Relaxed structures: P-6m2 TaN(10-11) on I-42d AgInS2(110)

8 cells of TaN(10-11) on 2 of AgInS2(110), with [11-2-3] along [1-10]; the film is strained by +2.6% and +1.1% in the plane and −0.7% along its normal. The learned potential PET-MAD placed the film on the substrate, for up to three pairs of terminations. DFT then relaxed up to 6 Å on each side of the interface, with the rest of the substrate held and the rest of the film rigid, and the same atoms of each slab alone.

The interface (22 Ag, 22 In, 56 N, 44 S and 56 Ta atoms), relaxed in r2SCAN+rVV10:
200
Lattice="4.9448 6.6801 0 -9.0245 6.6801 0 0 0 48" pbc="T T F"
S -6.695 7.445 6.611
S 0.29 7.445 6.611
S -2.084 4.124 7.125
S -4.124 10.804 7.125
In -8.59 6.461 7.622
In -1.606 6.461 7.622
Ag -6.331 9.622 7.661
Ag 0.654 9.622 7.661
Ag -5.825 6.828 8.887
Ag 1.16 6.828 8.887
In -1.015 3.222 9.143
S -3.261 7.445 9.137
S 3.724 7.445 9.137
In -3.055 9.902 9.143
S 1.252 4.226 9.252
S -0.788 10.906 9.252
In -4.512 3.355 11.222
In 2.472 3.355 11.222
S -2.163 4.103 11.173
Ag -2.015 6.637 11.24
S -6.621 7.553 11.234
S 0.363 7.553 11.234
S -4.202 10.783 11.173
Ag -4.055 13.317 11.24
Ag -1.02 3.34 13.297
S -5.615 4.209 13.255
S 1.37 4.209 13.255
In -5.532 6.68 13.297
In 1.452 6.68 13.297
S -3.193 7.481 13.34
S 3.791 7.481 13.34
Ag -3.06 10.02 13.297
S -6.686 7.481 15.333
S 0.299 7.481 15.333
In 0 0 15.375
Ag -4.512 3.34 15.375
Ag 2.472 3.34 15.375
S -2.123 4.209 15.418
In -2.04 6.68 15.375
S -4.163 10.889 15.418
S -1.103 0.869 17.411
S -3.143 7.549 17.411
In -1.02 3.34 17.453
S 1.319 4.141 17.496
Ag -5.532 6.68 17.453
Ag 1.452 6.68 17.453
In -3.06 10.02 17.453
S -0.721 10.821 17.496
Ag 0 0 19.531
In -4.512 3.34 19.531
In 2.472 3.34 19.531
S -2.173 4.141 19.488
Ag -2.04 6.68 19.531
S -4.213 10.821 19.488
S -6.635 7.549 19.573
S 0.35 7.549 19.573
Ag -1.02 3.34 21.609
S -5.615 4.209 21.566
S 1.37 4.209 21.566
In -5.532 6.68 21.609
In 1.452 6.68 21.609
Ag -3.06 10.02 21.609
S -3.193 7.481 21.651
S 3.791 7.481 21.651
Ag -4.21 3.361 23.464
Ag -6.571 9.671 23.499
In -8.911 6.66 23.595
S 0.313 7.553 23.618
In -2.029 6.776 23.709
S -4.292 10.883 23.716
S -1.975 4.33 23.827
S -6.536 7.203 23.828
S -1.32 1.086 25.243
S 1.431 4.019 25.591
In -3.036 10.058 25.628
S -0.595 10.585 25.626
Ag 1.401 6.595 25.729
S -3.158 7.604 25.72
In -0.919 3.46 25.929
Ag -5.842 6.154 26.654
Ag 4.03 7.028 27.516
In 2.552 4.574 27.814
Ag -3.218 6.113 27.798
In -0.529 9.299 27.763
S -2.618 3.031 27.899
S -0.075 6.277 27.907
S -3.111 11.31 27.91
S -5.713 8.22 27.966
Ta -4.413 12.45 29.847
Ta -1.94 1.578 29.881
Ta -3.563 4.201 29.904
Ta 0.508 4.921 29.915
Ta -5.191 6.644 29.85
Ta -1.145 7.43 29.874
Ta -6.923 9.12 29.888
Ta -2.733 9.917 29.891
N -0.095 2.798 30.264
N -5.775 4.476 30.251
N -1.734 5.296 30.316
N 2.366 6.133 30.306
N -7.498 6.959 30.256
N -3.339 7.84 30.287
N 0.752 8.634 30.271
N -5.029 10.311 30.285
Ta 0.305 1.261 31.749
Ta -7.064 5.455 31.724
Ta -0.477 9.621 31.744
Ta -1.328 3.772 31.771
Ta 2.778 4.611 31.759
Ta -2.961 6.298 31.775
Ta 1.14 7.123 31.753
Ta -4.608 8.798 31.75
N -1.923 1.628 32.067
N -3.553 4.144 32.08
N 0.542 4.97 32.086
N -5.2 6.653 32.054
N -1.082 7.48 32.07
N -6.843 9.14 32.072
N -2.723 9.994 32.055
N -4.366 12.485 32.061
Ta -6.454 7.616 33.647
Ta -3.977 10.963 33.647
Ta -3.178 2.606 33.654
Ta 0.933 3.436 33.657
Ta -4.819 5.116 33.651
Ta -0.704 5.949 33.658
Ta 3.404 6.778 33.652
Ta -2.341 8.461 33.654
N 0.344 1.293 33.966
N -1.296 3.801 33.973
N 2.816 4.634 33.969
N -7.042 5.474 33.954
N -2.933 6.312 33.972
N 1.176 7.142 33.967
N -4.569 8.816 33.965
N -0.459 9.649 33.961
Ta -0.919 2.268 35.535
Ta -2.557 4.773 35.535
Ta 1.553 5.608 35.535
Ta -8.306 6.443 35.535
Ta -4.196 7.278 35.535
Ta -0.085 8.113 35.535
Ta -5.834 9.783 35.535
Ta -1.723 10.618 35.535
N -3.144 2.63 35.853
N 0.966 3.465 35.853
N -4.782 5.135 35.853
N -0.672 5.97 35.853
N 3.438 6.805 35.853
N -6.42 7.64 35.853
N -2.31 8.475 35.853
N -3.948 10.98 35.853
Ta 1.341 1.932 37.421
Ta -4.408 3.602 37.421
Ta -0.297 4.437 37.421
Ta 3.813 5.272 37.421
Ta -6.046 6.107 37.421
Ta -1.935 6.942 37.421
Ta 2.175 7.777 37.421
Ta -3.573 9.447 37.421
N -0.87 2.302 37.709
N -2.508 4.807 37.709
N 1.602 5.642 37.709
N -8.257 6.477 37.709
N -4.146 7.312 37.709
N -0.036 8.147 37.709
N -5.784 9.817 37.709
N -1.674 10.652 37.709
Ta -0.499 0.766 39.313
Ta -2.137 3.271 39.313
Ta 1.973 4.106 39.313
Ta -3.775 5.776 39.313
Ta 0.335 6.611 39.313
Ta -5.413 8.281 39.313
Ta -1.303 9.117 39.313
Ta -2.941 11.622 39.313
N 1.384 1.962 39.616
N -4.365 3.632 39.616
N -0.254 4.467 39.616
N 3.856 5.302 39.616
N -6.003 6.137 39.616
N -1.893 6.972 39.616
N 2.218 7.807 39.616
N -3.53 9.477 39.616
Ta 0.046 2.892 41.168
Ta -5.702 4.562 41.168
Ta -1.592 5.397 41.168
Ta 2.518 6.232 41.168
Ta -7.341 7.067 41.168
Ta -3.23 7.902 41.168
Ta 0.88 8.737 41.168
Ta -4.868 10.407 41.168
N -0.372 0.848 41.42
N -2.01 3.353 41.42
N 2.101 4.188 41.42
N -3.648 5.858 41.42
N 0.463 6.693 41.42
N -5.286 8.363 41.42
N -1.175 9.198 41.42
N -2.814 11.703 41.42

The strained slab of P-6m2 TaN(10-11) alone (56 N and 56 Ta atoms), relaxed in r2SCAN+rVV10:
112
Lattice="4.9448 6.6801 0 -9.0245 6.6801 0 0 0 25.6" pbc="T T F"
Ta -1.913 1.631 7.025
Ta -3.552 4.137 7.025
Ta 0.559 4.972 7.025
Ta -5.19 6.642 7.025
Ta -1.079 7.476 7.025
Ta -6.827 9.146 7.025
Ta -2.717 9.981 7.025
Ta -4.355 12.486 7.025
N -0.097 2.8 7.353
N -5.846 4.47 7.353
N -1.735 5.305 7.353
N 2.375 6.14 7.353
N -7.483 6.975 7.353
N -3.373 7.81 7.353
N 0.737 8.645 7.353
N -5.011 10.315 7.353
Ta 0.324 1.288 8.863
Ta -1.315 3.793 8.863
Ta 2.796 4.628 8.863
Ta -7.063 5.463 8.863
Ta -2.953 6.298 8.863
Ta 1.158 7.133 8.863
Ta -4.591 8.803 8.863
Ta -0.48 9.638 8.863
N -1.913 1.641 9.165
N -3.551 4.146 9.165
N 0.56 4.981 9.165
N -5.189 6.651 9.165
N -1.078 7.486 9.165
N -6.827 9.156 9.165
N -2.716 9.991 9.165
N -4.354 12.496 9.165
Ta -3.163 2.62 10.76
Ta 0.947 3.455 10.76
Ta -4.801 5.125 10.76
Ta -0.691 5.96 10.76
Ta 3.42 6.795 10.76
Ta -6.439 7.63 10.76
Ta -2.329 8.465 10.76
Ta -3.967 10.97 10.76
N 0.356 1.308 11.074
N -1.282 3.813 11.075
N 2.829 4.648 11.075
N -7.03 5.483 11.075
N -2.92 6.318 11.075
N 1.191 7.153 11.075
N -4.558 8.823 11.075
N -0.447 9.658 11.075
Ta -0.906 2.278 12.644
Ta -2.544 4.783 12.644
Ta 1.566 5.618 12.644
Ta -8.293 6.453 12.644
Ta -4.182 7.288 12.644
Ta -0.072 8.123 12.644
Ta -5.82 9.793 12.644
Ta -1.71 10.628 12.644
N -3.131 2.639 12.961
N 0.979 3.474 12.961
N -4.769 5.144 12.961
N -0.659 5.979 12.961
N 3.452 6.814 12.961
N -6.407 7.649 12.961
N -2.297 8.484 12.961
N -3.935 10.989 12.961
Ta 1.354 1.942 14.53
Ta -4.395 3.612 14.53
Ta -0.284 4.447 14.53
Ta 3.826 5.282 14.53
Ta -6.033 6.117 14.53
Ta -1.922 6.952 14.53
Ta 2.188 7.787 14.53
Ta -3.56 9.457 14.53
N -0.857 2.311 14.817
N -2.495 4.816 14.817
N 1.615 5.651 14.817
N -8.243 6.487 14.817
N -4.133 7.321 14.817
N -0.023 8.156 14.817
N -5.771 9.826 14.817
N -1.661 10.662 14.817
Ta -0.486 0.776 16.421
Ta -2.124 3.281 16.421
Ta 1.987 4.116 16.421
Ta -3.762 5.786 16.421
Ta 0.349 6.621 16.421
Ta -5.4 8.291 16.421
Ta -1.29 9.126 16.421
Ta -2.928 11.631 16.421
N 1.397 1.972 16.724
N -4.352 3.642 16.724
N -0.241 4.477 16.724
N 3.869 5.312 16.724
N -5.99 6.147 16.724
N -1.879 6.982 16.724
N 2.231 7.817 16.724
N -3.517 9.487 16.724
Ta 0.059 2.901 18.277
Ta -5.689 4.572 18.277
Ta -1.579 5.406 18.277
Ta 2.531 6.241 18.277
Ta -7.327 7.077 18.277
Ta -3.217 7.912 18.277
Ta 0.894 8.747 18.277
Ta -4.855 10.417 18.277
N -0.359 0.858 18.529
N -1.997 3.363 18.529
N 2.114 4.198 18.529
N -3.635 5.868 18.529
N 0.476 6.703 18.529
N -5.273 8.373 18.529
N -1.162 9.208 18.529
N -2.8 11.713 18.529
